Relaxed structures: amorphous Sc0.6Hf0.4O1.46N0.16 on 4H-SiC

The learned potential PET-MAD made the insulator by melting and quenching. DFT then relaxed each cell, the stacks only partly.

A periodic stack with two interfaces, and hydrogen caps where the channel is cut (C120H24Hf15N7O66Sc23Si120), relaxed in r2SCAN:
375
Lattice="9.2284 5.328 0 -9.2284 5.328 0 0 0 43.6786" pbc="T T T"
Si -9.212 5.326 0.001
Si -6.13 5.311 0.023
Si 1.564 7.992 0.036
Si -1.568 2.651 0.104
Si 6.195 5.323 0.063
C 0.009 1.778 0.625
C -7.678 4.439 0.626
C -4.592 4.437 0.613
C 1.533 4.429 0.568
C -1.544 4.451 0.6
C 4.618 4.453 0.593
C -6.124 7.099 0.6
C -3.056 7.124 0.59
C 0.025 7.085 0.598
C 3.082 7.087 0.606
C -1.504 9.747 0.638
C 6.133 7.095 0.666
Si 0.005 1.776 2.517
Si -7.69 4.44 2.518
Si -4.607 4.439 2.506
Si -1.537 4.447 2.505
Si 1.535 4.44 2.486
Si 4.611 4.441 2.495
Si -6.143 7.104 2.499
Si -3.075 7.109 2.494
Si 0.005 7.095 2.503
Si 3.079 7.096 2.503
Si 6.141 7.103 2.533
Si -1.531 9.759 2.521
C -1.538 0.888 3.142
C 1.538 0.888 3.142
C -6.152 3.552 3.142
C -3.076 3.552 3.142
C 0 3.552 3.142
C 3.076 3.552 3.142
C 6.152 3.552 3.142
C -4.614 6.216 3.142
C -1.538 6.216 3.142
C 1.538 6.216 3.142
C 4.614 6.216 3.142
C 0 8.88 3.142
Si -1.538 0.888 5.036
Si 1.538 0.888 5.036
Si -6.152 3.552 5.036
Si -3.076 3.552 5.036
Si 0 3.552 5.036
Si 3.076 3.552 5.036
Si 6.152 3.552 5.036
Si -4.614 6.216 5.036
Si -1.538 6.216 5.036
Si 1.538 6.216 5.036
Si 4.614 6.216 5.036
Si 0 8.88 5.036
C -3.076 1.776 5.666
C 0 1.776 5.666
C 3.076 1.776 5.666
C -7.69 4.44 5.666
C -4.614 4.44 5.666
C -1.538 4.44 5.666
C 1.538 4.44 5.666
C 4.614 4.44 5.666
C 7.69 4.44 5.666
C -3.076 7.104 5.666
C 0 7.104 5.666
C 3.076 7.104 5.666
Si -3.076 1.776 7.554
Si 0 1.776 7.554
Si 3.076 1.776 7.554
Si -7.69 4.44 7.554
Si -4.614 4.44 7.554
Si -1.538 4.44 7.554
Si 1.538 4.44 7.554
Si 4.614 4.44 7.554
Si 7.69 4.44 7.554
Si -3.076 7.104 7.554
Si 0 7.104 7.554
Si 3.076 7.104 7.554
C 0 0 8.178
C -4.614 2.664 8.178
C -1.538 2.664 8.178
C 1.538 2.664 8.178
C 4.614 2.664 8.178
C -6.152 5.328 8.178
C -3.076 5.328 8.178
C 0 5.328 8.178
C 3.076 5.328 8.178
C 6.152 5.328 8.178
C -1.538 7.992 8.178
C 1.538 7.992 8.178
Si 0 0 10.071
Si -4.614 2.664 10.071
Si -1.538 2.664 10.071
Si 1.538 2.664 10.071
Si 4.614 2.664 10.071
Si -6.152 5.328 10.071
Si -3.076 5.328 10.071
Si 0 5.328 10.071
Si 3.076 5.328 10.071
Si 6.152 5.328 10.071
Si -1.538 7.992 10.071
Si 1.538 7.992 10.071
C -3.076 1.776 10.702
C 0 1.776 10.702
C 3.076 1.776 10.702
C -7.69 4.44 10.702
C -4.614 4.44 10.702
C -1.538 4.44 10.702
C 1.538 4.44 10.702
C 4.614 4.44 10.702
C 7.69 4.44 10.702
C -3.076 7.104 10.702
C 0 7.104 10.702
C 3.076 7.104 10.702
H -3.076 1.776 11.772
H 0 1.776 11.772
H 3.076 1.776 11.772
H -7.69 4.44 11.772
H -4.614 4.44 11.772
H -1.538 4.44 11.772
H 1.538 4.44 11.772
H 4.614 4.44 11.772
H 7.69 4.44 11.772
H -3.076 7.104 11.772
H 0 7.104 11.772
H 3.076 7.104 11.772
H -3.076 1.776 15.632
H 0 1.776 15.632
H 3.076 1.776 15.632
H -7.69 4.44 15.632
H -4.614 4.44 15.632
H -1.538 4.44 15.632
H 1.538 4.44 15.632
H 4.614 4.44 15.632
H 7.69 4.44 15.632
H -3.076 7.104 15.632
H 0 7.104 15.632
H 3.076 7.104 15.632
C -3.076 1.776 16.702
C 0 1.776 16.702
C 3.076 1.776 16.702
C -7.69 4.44 16.702
C -4.614 4.44 16.702
C -1.538 4.44 16.702
C 1.538 4.44 16.702
C 4.614 4.44 16.702
C 7.69 4.44 16.702
C -3.076 7.104 16.702
C 0 7.104 16.702
C 3.076 7.104 16.702
Si 0 0 17.333
Si -4.614 2.664 17.333
Si -1.538 2.664 17.333
Si 1.538 2.664 17.333
Si 4.614 2.664 17.333
Si -6.152 5.328 17.333
Si -3.076 5.328 17.333
Si 0 5.328 17.333
Si 3.076 5.328 17.333
Si 6.152 5.328 17.333
Si -1.538 7.992 17.333
Si 1.538 7.992 17.333
C 0 0 19.227
C -4.614 2.664 19.227
C -1.538 2.664 19.227
C 1.538 2.664 19.227
C 4.614 2.664 19.227
C -6.152 5.328 19.227
C -3.076 5.328 19.227
C 0 5.328 19.227
C 3.076 5.328 19.227
C 6.152 5.328 19.227
C -1.538 7.992 19.227
C 1.538 7.992 19.227
Si -3.076 1.776 19.85
Si 0 1.776 19.85
Si 3.076 1.776 19.85
Si -7.69 4.44 19.85
Si -4.614 4.44 19.85
Si -1.538 4.44 19.85
Si 1.538 4.44 19.85
Si 4.614 4.44 19.85
Si 7.69 4.44 19.85
Si -3.076 7.104 19.85
Si 0 7.104 19.85
Si 3.076 7.104 19.85
C -3.076 1.776 21.738
C 0 1.776 21.738
C 3.076 1.776 21.738
C -7.69 4.44 21.738
C -4.614 4.44 21.738
C -1.538 4.44 21.738
C 1.538 4.44 21.738
C 4.614 4.44 21.738
C 7.69 4.44 21.738
C -3.076 7.104 21.738
C 0 7.104 21.738
C 3.076 7.104 21.738
Si -1.538 0.888 22.369
Si 1.538 0.888 22.369
Si -6.152 3.552 22.369
Si -3.076 3.552 22.369
Si 0 3.552 22.369
Si 3.076 3.552 22.369
Si 6.152 3.552 22.369
Si -4.614 6.216 22.369
Si -1.538 6.216 22.369
Si 1.538 6.216 22.369
Si 4.614 6.216 22.369
Si 0 8.88 22.369
C -1.538 0.888 24.262
C 1.538 0.888 24.262
C -6.152 3.552 24.262
C -3.076 3.552 24.262
C 0 3.552 24.262
C 3.076 3.552 24.262
C 6.152 3.552 24.262
C -4.614 6.216 24.262
C -1.538 6.216 24.262
C 1.538 6.216 24.262
C 4.614 6.216 24.262
C 0 8.88 24.262
Si 0.001 1.775 24.902
Si -7.691 4.443 24.9
Si -4.615 4.443 24.908
Si -1.543 4.438 24.897
Si 1.537 4.436 24.895
Si 4.611 4.436 24.889
Si 7.695 4.442 24.886
Si -6.154 7.1 24.911
Si -3.076 7.103 24.904
Si -0.002 7.1 24.893
Si 3.071 7.106 24.901
Si 6.147 7.105 24.887
C -0.008 1.786 26.809
C 3.06 1.766 26.805
C -7.701 4.447 26.801
C -4.618 4.443 26.811
C -1.556 4.431 26.799
C 1.527 4.435 26.793
C 4.603 4.435 26.771
C 7.699 4.453 26.773
C -3.075 7.107 26.795
C -0.016 7.095 26.787
C 3.051 7.109 26.806
C 6.133 7.101 26.773
Si 6.144 5.318 27.338
Si -0.003 0.02 27.429
Si -1.566 2.647 27.399
Si 1.537 2.667 27.445
Si -6.152 5.321 27.445
Si -3.085 5.342 27.433
Si -0.018 5.317 27.398
Si 3.068 5.32 27.382
Si -1.546 8.007 27.405
Si 1.499 8 27.403
Si 4.602 7.989 27.436
Si -4.623 7.979 27.464
O 3.055 5.269 29.044
O 6.151 5.305 28.991
O -1.427 8.135 29.033
O 0.027 0.054 29.118
O -1.649 2.614 29.058
O 1.527 2.652 29.104
O -0.045 5.242 29.054
O -6.186 5.271 29.111
O -3.032 5.354 29.094
N -4.608 7.978 29.146
O 4.55 7.969 29.063
O 1.397 8.074 29.074
Sc -1.61 4.359 30.228
Sc 4.625 4.435 30.16
Sc 3.105 8.404 30.318
Hf -0.15 8.933 30.317
Hf 1.823 1.128 30.402
Sc 1.535 5.225 30.388
Hf 6.898 6.466 30.527
Sc -4.017 6.662 30.496
O -7.664 4.466 31.241
O 5.232 6.013 31.331
O 2.179 6.846 31.357
O -2.181 2.838 31.587
O -0.077 4.677 31.616
O 7.97 5.011 31.553
O 5.46 3.181 31.66
O -2.59 5.498 31.799
N -5.814 6.599 31.773
O -0.828 7.686 31.753
O 0.598 1.806 31.904
O 2.667 4.188 31.889
O -5.154 3.683 32.008
Sc -3.379 3.789 32.796
Sc -6.474 4.888 32.879
Hf 3.899 2.927 32.986
Hf -0.874 6.084 32.955
Sc -2.185 8.916 32.988
Sc 0.881 3.481 33.091
Sc 2.723 6.233 33.19
Sc -0.484 0.801 33.402
O 0.924 5.486 33.776
O 4.123 5.003 34.085
N 7.196 5.153 34.24
O -3.686 7.832 34.175
O 2.356 2.481 34.322
O -0.581 2.673 34.308
O -0.832 7.728 34.277
O 2.412 8.022 34.299
O -8.114 5.172 34.356
O -2.201 5.154 34.417
N -3.611 2.518 34.551
O -5.247 5.339 34.566
Hf 5.599 5.797 35.157
Hf 0.662 8.351 35.397
Sc -5.281 3.335 35.543
Hf -3.508 6.438 35.539
Hf -1.996 3.387 35.574
Hf -6.873 6.277 35.702
O -3.667 4.538 36.607
O -6.769 4.329 36.667
O 3.862 7.013 36.732
O 0.755 6.843 36.751
O -5.141 6.918 36.8
O -0.221 9.357 36.896
O -2.3 1.88 37.018
O -0.718 4.082 37.045
O -2.312 7.236 36.979
O 5.744 4.752 37.084
O 1.168 1.306 37.256
Sc -0.869 5.919 37.915
Sc -0.443 2.278 37.993
Hf -1.855 9.137 38.043
Sc 2.208 6.665 38.133
Hf 5.274 6.77 38.243
Sc 4.247 3.224 38.313
Sc -7.98 4.76 38.299
Hf -4.4 5.092 38.45
O 3.782 5.534 38.969
O -4.656 3.2 39.086
O 8.551 5.299 39.077
O -2.486 5.148 39.21
O 0.757 5.671 39.271
O -1.143 7.618 39.335
O -6.335 5.221 39.441
O -4.466 6.853 39.425
O 1.665 8.161 39.412
O 2.69 3.123 39.485
O 5.863 3.727 39.511
N -0.432 2.802 39.915
O 6.174 6.374 39.907
Sc 1.252 4.021 40.597
Hf -1.264 1.036 40.835
Sc -6.07 3.559 40.82
Sc -6.065 6.939 40.842
Hf 0.253 7.158 40.77
Sc -2.985 7.332 40.754
Sc -1.755 4.218 40.908
Sc 4.777 4.918 40.902
N -0.065 5.314 41.804
N 4.681 2.763 41.86
O 3.039 5.253 41.94
O -0.024 0.057 42.045
O 1.662 2.584 42.011
O -6.124 5.246 42.049
O -3.033 5.452 41.982
O -1.348 7.903 41.987
O 1.592 8.03 42.036
O 4.497 8.027 42.011
O -1.717 2.603 42.148
O 6.345 5.345 42.109
Si 4.639 2.691 43.584
Si -0.007 5.311 43.573
Si 3.066 5.316 43.601
Si -3.08 5.357 43.645
Si 4.61 7.986 43.639
Si 1.562 2.641 43.662
Si -1.492 7.984 43.663

A periodic stack with two interfaces, and hydrogen caps where the channel is cut (C120H24Hf15N7O66Sc23Si120), relaxed in r2SCAN:
375
Lattice="9.2284 5.328 0 -9.2284 5.328 0 0 0 43.6999" pbc="T T T"
Si 1.521 2.665 0.02
Si -3.081 5.349 0.038
Si -0.02 5.325 0.026
Si 6.162 5.331 -0.003
Si 1.537 7.943 0.006
Si -1.544 7.967 0.001
Si 3.085 5.306 0.058
C -3.08 1.778 0.604
C -0.018 1.77 0.594
C 3.067 1.773 0.595
C -4.636 4.441 0.603
C -1.548 4.444 0.648
C 1.526 4.435 0.638
C 4.631 4.426 0.606
C -3.09 7.118 0.62
C -0.006 7.097 0.628
C 3.082 7.099 0.627
C 1.511 9.745 0.584
C -1.533 9.757 0.601
Si -3.078 1.777 2.501
Si -0.006 1.773 2.501
Si -4.62 4.439 2.504
Si -1.539 4.437 2.519
Si 1.534 4.436 2.522
Si 4.622 4.432 2.501
Si -6.148 7.105 2.497
Si -3.081 7.109 2.505
Si -0.003 7.102 2.519
Si 3.081 7.106 2.516
Si -1.535 9.765 2.505
Si 1.53 9.764 2.501
C -1.538 0.888 3.142
C 1.538 0.888 3.142
C -6.152 3.552 3.142
C -3.076 3.552 3.142
C 0 3.552 3.142
C 3.076 3.552 3.142
C 6.152 3.552 3.142
C -4.614 6.216 3.142
C -1.538 6.216 3.142
C 1.538 6.216 3.142
C 4.614 6.216 3.142
C 0 8.88 3.142
Si -1.538 0.888 5.036
Si 1.538 0.888 5.036
Si -6.152 3.552 5.036
Si -3.076 3.552 5.036
Si 0 3.552 5.036
Si 3.076 3.552 5.036
Si 6.152 3.552 5.036
Si -4.614 6.216 5.036
Si -1.538 6.216 5.036
Si 1.538 6.216 5.036
Si 4.614 6.216 5.036
Si 0 8.88 5.036
C -3.076 1.776 5.666
C 0 1.776 5.666
C 3.076 1.776 5.666
C -7.69 4.44 5.666
C -4.614 4.44 5.666
C -1.538 4.44 5.666
C 1.538 4.44 5.666
C 4.614 4.44 5.666
C 7.69 4.44 5.666
C -3.076 7.104 5.666
C 0 7.104 5.666
C 3.076 7.104 5.666
Si -3.076 1.776 7.554
Si 0 1.776 7.554
Si 3.076 1.776 7.554
Si -7.69 4.44 7.554
Si -4.614 4.44 7.554
Si -1.538 4.44 7.554
Si 1.538 4.44 7.554
Si 4.614 4.44 7.554
Si 7.69 4.44 7.554
Si -3.076 7.104 7.554
Si 0 7.104 7.554
Si 3.076 7.104 7.554
C 0 0 8.178
C -4.614 2.664 8.178
C -1.538 2.664 8.178
C 1.538 2.664 8.178
C 4.614 2.664 8.178
C -6.152 5.328 8.178
C -3.076 5.328 8.178
C 0 5.328 8.178
C 3.076 5.328 8.178
C 6.152 5.328 8.178
C -1.538 7.992 8.178
C 1.538 7.992 8.178
Si 0 0 10.071
Si -4.614 2.664 10.071
Si -1.538 2.664 10.071
Si 1.538 2.664 10.071
Si 4.614 2.664 10.071
Si -6.152 5.328 10.071
Si -3.076 5.328 10.071
Si 0 5.328 10.071
Si 3.076 5.328 10.071
Si 6.152 5.328 10.071
Si -1.538 7.992 10.071
Si 1.538 7.992 10.071
C -3.076 1.776 10.702
C 0 1.776 10.702
C 3.076 1.776 10.702
C -7.69 4.44 10.702
C -4.614 4.44 10.702
C -1.538 4.44 10.702
C 1.538 4.44 10.702
C 4.614 4.44 10.702
C 7.69 4.44 10.702
C -3.076 7.104 10.702
C 0 7.104 10.702
C 3.076 7.104 10.702
H -3.076 1.776 11.772
H 0 1.776 11.772
H 3.076 1.776 11.772
H -7.69 4.44 11.772
H -4.614 4.44 11.772
H -1.538 4.44 11.772
H 1.538 4.44 11.772
H 4.614 4.44 11.772
H 7.69 4.44 11.772
H -3.076 7.104 11.772
H 0 7.104 11.772
H 3.076 7.104 11.772
H -3.076 1.776 15.632
H 0 1.776 15.632
H 3.076 1.776 15.632
H -7.69 4.44 15.632
H -4.614 4.44 15.632
H -1.538 4.44 15.632
H 1.538 4.44 15.632
H 4.614 4.44 15.632
H 7.69 4.44 15.632
H -3.076 7.104 15.632
H 0 7.104 15.632
H 3.076 7.104 15.632
C -3.076 1.776 16.702
C 0 1.776 16.702
C 3.076 1.776 16.702
C -7.69 4.44 16.702
C -4.614 4.44 16.702
C -1.538 4.44 16.702
C 1.538 4.44 16.702
C 4.614 4.44 16.702
C 7.69 4.44 16.702
C -3.076 7.104 16.702
C 0 7.104 16.702
C 3.076 7.104 16.702
Si 0 0 17.333
Si -4.614 2.664 17.333
Si -1.538 2.664 17.333
Si 1.538 2.664 17.333
Si 4.614 2.664 17.333
Si -6.152 5.328 17.333
Si -3.076 5.328 17.333
Si 0 5.328 17.333
Si 3.076 5.328 17.333
Si 6.152 5.328 17.333
Si -1.538 7.992 17.333
Si 1.538 7.992 17.333
C 0 0 19.227
C -4.614 2.664 19.227
C -1.538 2.664 19.227
C 1.538 2.664 19.227
C 4.614 2.664 19.227
C -6.152 5.328 19.227
C -3.076 5.328 19.227
C 0 5.328 19.227
C 3.076 5.328 19.227
C 6.152 5.328 19.227
C -1.538 7.992 19.227
C 1.538 7.992 19.227
Si -3.076 1.776 19.85
Si 0 1.776 19.85
Si 3.076 1.776 19.85
Si -7.69 4.44 19.85
Si -4.614 4.44 19.85
Si -1.538 4.44 19.85
Si 1.538 4.44 19.85
Si 4.614 4.44 19.85
Si 7.69 4.44 19.85
Si -3.076 7.104 19.85
Si 0 7.104 19.85
Si 3.076 7.104 19.85
C -3.076 1.776 21.738
C 0 1.776 21.738
C 3.076 1.776 21.738
C -7.69 4.44 21.738
C -4.614 4.44 21.738
C -1.538 4.44 21.738
C 1.538 4.44 21.738
C 4.614 4.44 21.738
C 7.69 4.44 21.738
C -3.076 7.104 21.738
C 0 7.104 21.738
C 3.076 7.104 21.738
Si -1.538 0.888 22.369
Si 1.538 0.888 22.369
Si -6.152 3.552 22.369
Si -3.076 3.552 22.369
Si 0 3.552 22.369
Si 3.076 3.552 22.369
Si 6.152 3.552 22.369
Si -4.614 6.216 22.369
Si -1.538 6.216 22.369
Si 1.538 6.216 22.369
Si 4.614 6.216 22.369
Si 0 8.88 22.369
C -1.538 0.888 24.262
C 1.538 0.888 24.262
C -6.152 3.552 24.262
C -3.076 3.552 24.262
C 0 3.552 24.262
C 3.076 3.552 24.262
C 6.152 3.552 24.262
C -4.614 6.216 24.262
C -1.538 6.216 24.262
C 1.538 6.216 24.262
C 4.614 6.216 24.262
C 0 8.88 24.262
Si -3.078 1.78 24.896
Si 0.002 1.779 24.885
Si 3.079 1.778 24.905
Si -7.69 4.439 24.899
Si -4.614 4.437 24.897
Si -1.536 4.438 24.887
Si 1.544 4.436 24.89
Si 4.611 4.432 24.899
Si 7.691 4.44 24.894
Si -3.07 7.107 24.903
Si 0.002 7.107 24.898
Si 3.077 7.105 24.905
C -3.081 1.786 26.784
C 0.012 1.791 26.77
C -7.687 4.443 26.796
C -4.61 4.437 26.795
C -1.526 4.437 26.765
C 1.555 4.437 26.787
C 4.613 4.425 26.792
C 7.697 4.455 26.783
C -6.143 7.108 26.799
C -3.049 7.109 26.803
C 0.019 7.11 26.792
C 3.079 7.109 26.838
Si 0.004 0.032 27.369
Si -4.604 2.671 27.435
Si -1.53 2.661 27.428
Si 1.543 2.656 27.399
Si -6.146 5.333 27.442
Si -3.057 5.322 27.36
Si 0.005 5.327 27.383
Si 3.091 5.319 27.406
Si 6.148 5.337 27.386
Si -1.503 8.012 27.447
Si 1.537 8.007 27.435
Si -4.59 7.967 27.482
O 0.011 0.092 29.03
O -3.018 5.279 29.021
O 0.098 5.268 29.005
O 6.039 5.32 29.007
N -1.551 2.616 29.128
O -4.63 2.7 29.135
O 1.524 2.677 29.093
O 3.092 5.323 29.113
O -6.147 5.382 29.052
O 1.538 8.073 29.122
N -4.522 7.911 29.212
N -1.384 8.055 29.178
Sc -2.967 3.568 30.128
Sc -2.779 6.962 30.151
Hf -0.031 9.041 30.235
Hf 1.352 4.449 30.281
Hf 4.916 4.396 30.308
Sc -6.205 6.907 30.282
Hf 3.129 7.262 30.505
Hf -0.519 1.58 30.578
O 7.918 5.189 31.227
O 1.31 0.777 31.337
O 3.061 3.634 31.289
O 1.563 6.14 31.339
O 0.084 3.481 31.48
N 4.418 6.075 31.618
O -3.296 8.466 31.631
O -2.26 2.522 31.764
O 2.754 8.659 31.783
O -2.375 5.462 31.854
O -5.237 6.145 31.939
O -0.251 8.271 32.106
Sc -6.791 5.127 32.668
Sc -1.706 9.534 32.945
Hf -1.254 3.988 32.969
Sc -3.65 6.8 33.006
Sc 3.659 4.537 33.057
Sc 0.894 6.896 33.105
Sc 5.499 7.068 33.154
O 5.651 5.187 33.882
O 0.155 3.01 34.215
O 2.298 5.488 34.182
O -0.497 5.638 34.201
O -2.364 8.06 34.229
O 4.175 2.886 34.271
O -2.414 3.019 34.279
O 8.513 5.261 34.346
O 1.501 8.075 34.514
O -6.837 5.61 34.641
O -3.748 5.663 34.648
O 4.308 7.817 34.606
Sc 0.858 4.454 35.35
Sc -0.809 1.679 35.51
Hf 5.675 4.019 35.606
Hf -5.473 6.674 35.586
Sc -1.809 6.681 35.593
Sc 0.592 9.553 35.638
Sc -3.662 3.677 35.807
Hf 2.827 7.197 35.858
O -0.72 8.083 36.511
O 4.24 5.102 36.598
O -3.531 7.567 36.66
O 0.304 0.53 36.809
O -2.367 2.278 36.787
O 1.679 5.717 36.831
O 2.821 2.65 36.899
O 6.84 4.922 36.886
O -2.152 5.054 36.943
O 2.018 8.772 36.905
O 0.203 3.305 36.973
O -4.897 5.288 36.952
O 4.331 7.837 37.258
Hf 2.754 4.501 37.978
Sc 5.655 6.272 37.97
Sc 1.261 1.709 38.129
Sc -1.42 3.446 38.151
Sc -3.301 6.099 38.198
Sc -1.349 8.963 38.237
Hf -5.92 4.143 38.298
O 3.954 5.593 39.202
O -4.183 4.763 39.381
N -7.071 5.589 39.351
O -2.36 7.494 39.367
O -0.251 2.139 39.491
O -2.855 2.243 39.506
O 2.191 3.192 39.475
O 6.853 4.944 39.487
O 0.024 8.591 39.722
O -1.406 4.757 39.785
O 1.208 5.719 39.846
O 2.869 8.347 39.886
Sc -0.652 6.693 40.537
Hf 2.837 6.5 40.645
Hf -1.557 1.083 40.72
Sc 0.384 3.833 40.725
Hf 1.443 9.597 40.767
Sc 2.964 1.826 40.926
Hf -3.204 3.801 40.903
Sc -3.046 8.819 40.945
N -1.577 2.747 41.923
N 4.584 2.653 41.851
O 9.192 5.346 41.941
O -4.579 2.692 42.005
O -6.38 5.349 42.039
O 6.331 5.303 42.039
O -1.552 7.925 42.036
O 1.567 7.856 42.039
O 1.495 2.684 42.059
O -3.075 5.333 42.113
O 3.091 5.309 42.14
O -0.042 5.356 42.087
Si -1.553 2.692 43.65
Si -4.623 7.984 43.576
Si -6.184 5.322 43.69
Si 9.21 5.329 43.656
Si 4.612 7.987 43.669
